Relaxed structures: Fm-3m BaF2(110) on F-43m BAs(110)

2 cells of BaF2(110) on 3 of BAs(110), with [001] along [1-1-2]; the film is strained by −4.9% and −4.9% in the plane and +4.7% along its normal. The learned potential PET-MAD placed the film on the substrate, for up to three pairs of terminations. DFT then relaxed up to 6 Å on each side of the interface, with the rest of the substrate held and the rest of the film rigid, and the same atoms of each slab alone.

The interface (42 As, 42 B, 18 Ba and 36 F atoms), relaxed in r2SCAN+rVV10:
138
Lattice="3.3803 4.7805 0 -6.7606 4.7805 0 0 0 57.6" pbc="T T F"
As -0.003 1.116 7.044
As -3.384 5.897 7.044
As -0.003 5.897 7.044
B -1.693 2.119 7.571
B -5.073 6.899 7.571
B -1.693 6.899 7.571
As -5.071 3.611 8.886
As -1.69 3.611 8.886
As 1.69 3.611 8.886
B -3.381 4.776 8.87
B -0.001 4.776 8.87
B -3.381 9.556 8.87
As 0.003 1.188 10.572
B -1.688 2.383 10.588
As -3.378 5.969 10.572
As 0.003 5.969 10.572
B -5.068 7.164 10.588
B -1.688 7.164 10.588
B 0 0 12.264
As -5.07 3.585 12.264
As -1.69 3.585 12.264
As 1.69 3.585 12.264
B -3.38 4.78 12.264
B 0 4.78 12.264
As 0 1.195 13.954
B -1.69 2.39 13.954
B 1.69 2.39 13.954
As -3.38 5.976 13.954
As 0 5.976 13.954
B -1.69 7.171 13.954
B 0 0 15.644
As -5.07 3.585 15.644
As -1.69 3.585 15.644
As 1.69 3.585 15.644
B -3.38 4.78 15.644
B 0 4.78 15.644
As 0 1.195 17.334
B -1.69 2.39 17.334
B 1.69 2.39 17.334
As -3.38 5.976 17.334
As 0 5.976 17.334
B -1.69 7.171 17.334
B 0 0 19.024
As -5.07 3.585 19.024
As -1.69 3.585 19.024
As 1.69 3.585 19.024
B -3.38 4.78 19.024
B 0 4.78 19.024
As 0 1.195 20.715
B -1.69 2.39 20.715
B 1.69 2.39 20.715
As -3.38 5.976 20.715
As 0 5.976 20.715
B -1.69 7.171 20.715
B 0 0 22.405
As -5.07 3.585 22.405
As -1.69 3.585 22.405
As 1.69 3.585 22.405
B -3.38 4.78 22.405
B 0 4.78 22.405
As 0 1.195 24.095
B -1.69 2.39 24.095
B 1.69 2.39 24.095
As -3.38 5.976 24.095
As 0 5.976 24.095
B -1.69 7.171 24.095
As -1.692 3.579 25.788
As 1.688 3.579 25.788
B -3.382 4.769 25.773
B -0.003 4.771 25.77
As -1.694 8.358 25.796
B -3.382 9.55 25.771
As -0.003 1.212 27.472
B -1.691 2.381 27.47
B 1.684 2.385 27.473
As -3.387 5.989 27.482
As -0.005 5.997 27.474
B -1.696 7.17 27.496
B -3.395 4.48 28.803
B -0.007 4.483 28.771
B -3.381 9.284 28.805
As -1.698 3.477 29.307
As 1.69 3.491 29.306
As -1.705 8.272 29.357
F 0.724 1.427 32.361
F -2.699 3.875 32.383
F 2.402 3.893 32.416
F -0.944 6.219 32.358
Ba -3.498 6.279 32.418
Ba -0.139 3.82 32.507
Ba -0.122 0.269 34.601
Ba -3.522 2.661 34.577
F -4.301 5.13 34.617
F -2.716 7.371 34.621
F -0.941 2.715 34.666
F 0.667 4.984 34.663
F 0.67 1.405 36.911
F -2.717 3.791 36.899
Ba -0.135 3.858 36.942
F 2.448 3.913 36.906
Ba -3.514 6.242 36.925
F -0.94 6.311 36.901
Ba -0.135 0.269 39.199
Ba -3.515 2.659 39.199
F -0.941 2.715 39.2
F 0.671 4.996 39.2
F -4.321 5.105 39.2
F -2.709 7.386 39.2
F 0.671 1.411 41.478
F -2.709 3.801 41.478
Ba -0.134 3.854 41.477
F 2.439 3.91 41.478
Ba -3.515 6.245 41.477
F -0.941 6.3 41.478
Ba -0.135 0.269 43.755
Ba -3.515 2.659 43.755
F -0.941 2.715 43.756
F 0.671 4.996 43.756
F -4.321 5.105 43.756
F -2.709 7.386 43.756
Ba -0.135 3.854 46.028
Ba -3.515 6.245 46.028
F 0.667 1.404 46.051
F -2.713 3.795 46.051
F 2.445 3.919 46.05
F -0.935 6.309 46.05
F -0.931 2.73 48.319
F 0.663 4.984 48.316
F -4.311 5.12 48.319
F -2.718 7.375 48.316
Ba -0.135 0.27 48.373
Ba -3.515 2.66 48.373
Ba -0.134 3.853 50.503
Ba -3.515 6.244 50.503
F 0.712 1.464 50.582
F -2.669 3.855 50.582
F 2.401 3.854 50.571
F -0.98 6.244 50.571

The strained slab of Fm-3m BaF2(110) alone (18 Ba and 36 F atoms), relaxed in r2SCAN+rVV10:
54
Lattice="3.3803 4.7805 0 -6.7606 4.7805 0 0 0 32" pbc="T T F"
F 0.695 1.458 6.896
F -2.688 3.849 6.896
F 2.382 3.847 6.904
F -0.998 6.235 6.903
Ba -0.154 3.845 6.973
Ba -3.532 6.238 6.973
Ba -0.153 0.262 9.103
Ba -3.534 2.653 9.103
F -0.95 2.722 9.159
F 0.644 4.977 9.161
F -4.328 5.114 9.159
F -2.735 7.368 9.161
F 0.649 1.398 11.429
F -2.73 3.788 11.428
F 2.427 3.911 11.429
F -0.954 6.302 11.43
Ba -0.152 3.849 11.451
Ba -3.534 6.237 11.45
Ba -0.153 0.262 13.722
Ba -3.533 2.652 13.722
F -0.959 2.708 13.723
F 0.653 4.989 13.722
F -4.339 5.098 13.723
F -2.727 7.379 13.722
F 0.653 1.403 16
F -2.727 3.794 16
Ba -0.153 3.847 16
F 2.421 3.903 16
Ba -3.533 6.237 16
F -0.959 6.293 16
Ba -0.153 0.262 18.277
Ba -3.533 2.652 18.277
F -0.959 2.708 18.278
F 0.653 4.989 18.278
F -4.339 5.098 18.278
F -2.727 7.379 18.278
F 0.649 1.397 20.573
F -2.731 3.787 20.573
Ba -0.153 3.847 20.551
F 2.427 3.912 20.573
Ba -3.533 6.238 20.551
F -0.953 6.302 20.573
F -0.949 2.722 22.841
F 0.644 4.977 22.838
F -4.329 5.113 22.841
F -2.736 7.367 22.838
Ba -0.153 0.262 22.895
Ba -3.533 2.653 22.895
Ba -0.152 3.846 25.025
Ba -3.533 6.237 25.025
F 0.693 1.457 25.104
F -2.687 3.847 25.104
F 2.383 3.846 25.094
F -0.998 6.237 25.094
